Relaxed crystal structures

PrTiGe (P4/nmm), relaxed in r2SCAN:
{"group": "P4/nmm", "origin": 2, "cell": {"a": 4.127, "c": 8.15}, "sites": [["Pr", "2c", 0.25, 0.25, 0.3485], ["Ti", "2a", 0.75, 0.25, 0], ["Ge", "2c", 0.25, 0.25, 0.7816]]}

TiNiAs (Pnma), relaxed in r2SCAN:
{"group": "Pnma", "cell": {"a": 6.213, "b": 3.702, "c": 7.101}, "sites": [["Ti", "4c", 0.0247, 0.25, 0.1778], ["Ni", "4c", 0.1485, 0.25, 0.565], ["As", "4c", 0.2683, 0.25, 0.8788]]}
